Relaxed crystal structures

Ba7Pt5 (C2/m), relaxed in r2SCAN:
{"group": "C2/m", "cell": {"a": 14.926, "b": 4.433, "c": 13.352, "beta": 105.46}, "sites": [["Ba", "2a", 0, 0, 0], ["Ba", "4i", 0.1551, 0, 0.549], ["Ba", "4i", 0.2383, 0, 0.8568], ["Ba", "4i", 0.4597, 0, 0.7157], ["Pt", "2d", 0, 0.5, 0.5], ["Pt", "4i", 0.1942, 0, 0.313], ["Pt", "4i", 0.3835, 0, 0.0741]]}

BaPtSi (P213), relaxed in r2SCAN:
{"group": "P2_13", "cell": {"a": 6.677}, "sites": [["Ba", "4a", 0.1366, 0.1366, 0.1366], ["Pt", "4a", 0.4056, 0.4056, 0.4056], ["Si", "4a", 0.8472, 0.8472, 0.8472]]}

BaNiSi (P213), relaxed in r2SCAN:
{"group": "P2_13", "cell": {"a": 6.468}, "sites": [["Ba", "4a", 0.1455, 0.1455, 0.1455], ["Ni", "4a", 0.4012, 0.4012, 0.4012], ["Si", "4a", 0.8509, 0.8509, 0.8509]]}

Ba4NiPt3Si4 (R3), relaxed in r2SCAN:
{"group": "R3", "cell": {"a": 9.372, "c": 11.481}, "sites": [["Ba", "3a", 0, 0, 0.139], ["Ba", "9b", 0.0758, 0.6499, 0.2854], ["Ni", "3a", 0, 0, 0.401], ["Pt", "9b", 0.8993, 0.2934, 0.196], ["Si", "3a", 0, 0, 0.8463], ["Si", "9b", 0.5922, 0.7021, 0.0488]]}

BaRhSb (P213), relaxed in r2SCAN:
{"group": "P2_13", "cell": {"a": 7.049}, "sites": [["Ba", "4a", 0.1479, 0.1479, 0.1479], ["Rh", "4a", 0.4124, 0.4124, 0.4124], ["Sb", "4a", 0.8411, 0.8411, 0.8411]]}

Ba4PdPt3Si4 (R3), relaxed in r2SCAN:
{"group": "R3", "cell": {"a": 9.472, "c": 11.535}, "sites": [["Ba", "3a", 0, 0, 0.1366], ["Ba", "9b", 0.0751, 0.6522, 0.2854], ["Pd", "3a", 0, 0, 0.4035], ["Pt", "9b", 0.8951, 0.2928, 0.1959], ["Si", "3a", 0, 0, 0.8451], ["Si", "9b", 0.6052, 0.7049, 0.0488]]}

Ba4Pt3CuAlSi3 (R3), relaxed in r2SCAN:
{"group": "R3", "cell": {"a": 9.44, "c": 11.766}, "sites": [["Ba", "3a", 0, 0, 0.1366], ["Ba", "9b", 0.0692, 0.6482, 0.2816], ["Cu", "3a", 0, 0, 0.4001], ["Pt", "9b", 0.9058, 0.2903, 0.1948], ["Al", "3a", 0, 0, 0.8448], ["Si", "9b", 0.6018, 0.7044, 0.0468]]}

Ba4RhPt3Si3Sb (R3), relaxed in r2SCAN:
{"group": "R3", "cell": {"a": 9.679, "c": 11.533}, "sites": [["Ba", "3a", 0, 0, 0.139], ["Ba", "9b", 0.0755, 0.6503, 0.2798], ["Rh", "3a", 0, 0, 0.4038], ["Pt", "9b", 0.9173, 0.2912, 0.1944], ["Sb", "3a", 0, 0, 0.8359], ["Si", "9b", 0.5888, 0.7014, 0.0468]]}

Ba8NiPt7Si8 (R3), relaxed in r2SCAN:
{"group": "R3", "cell": {"a": 9.408, "c": 23.051}, "sites": [["Ba", "3a", 0, 0, 0.0695], ["Ba", "3a", 0, 0, 0.5668], ["Ba", "9b", 0.9243, 0.3501, 0.1427], ["Ba", "9b", 0.9243, 0.3488, 0.6424], ["Ni", "3a", 0, 0, 0.2003], ["Pt", "3a", 0, 0, 0.7015], ["Pt", "9b", 0.104, 0.7096, 0.0983], ["Pt", "9b", 0.1005, 0.7043, 0.5973], ["Si", "3a", 0, 0, 0.4226], ["Si", "3a", 0, 0, 0.9226], ["Si", "9b", 0.3975, 0.2964, 0.0241], ["Si", "9b", 0.4082, 0.2977, 0.5243]]}

Ba4PdPt3Si4 (R3), relaxed in PBEsol:
{"group": "R3", "cell": {"a": 9.374, "c": 11.439}, "sites": [["Ba", "3a", 0, 0, 0.1366], ["Ba", "9b", 0.0751, 0.6521, 0.2866], ["Pd", "3a", 0, 0, 0.4055], ["Pt", "9b", 0.8949, 0.2913, 0.1964], ["Si", "3a", 0, 0, 0.8451], ["Si", "9b", 0.6045, 0.7058, 0.05]]}

Ba4PdPt3Si4 (P1), relaxed in r2SCAN:
{"group": "P1", "cell": {"a": 6.663, "b": 6.738, "c": 7.875, "alpha": 90.05, "beta": 118.78, "gamma": 90.15}, "sites": [["Ba", "1a", 0.205, 0.138, 0.411], ["Ba", "1a", 0.8333, 0.6404, 0.1478], ["Ba", "1a", 0.8323, 0.8728, 0.6472], ["Ba", "1a", 0.2025, 0.3756, 0.9087], ["Pd", "1a", 0.4148, 0.615, 0.3501], ["Pt", "1a", 0.6231, 0.1167, 0.2077], ["Pt", "1a", 0.6222, 0.4012, 0.7059], ["Pt", "1a", 0.4143, 0.8998, 0.8499], ["Si", "1a", 0.3342, 0.6524, 0.6177], ["Si", "1a", 0.6998, 0.1549, 0.9401], ["Si", "1a", 0.707, 0.3601, 0.4442], ["Si", "1a", 0.3341, 0.8634, 0.1139]]}

Ba4PdPt3Si4 (P-6m2), relaxed in r2SCAN:
{"group": "P-6m2", "cell": {"a": 8.369, "c": 5.078}, "sites": [["Ba", "1d", "1/3", "2/3", 0.5], ["Ba", "3k", 0.8342, 0.1658, 0.5], ["Pd", "1a", 0, 0, 0], ["Pt", "3j", 0.5015, 0.4985, 0], ["Si", "1e", "2/3", "1/3", 0], ["Si", "3j", 0.1699, 0.8301, 0]]}
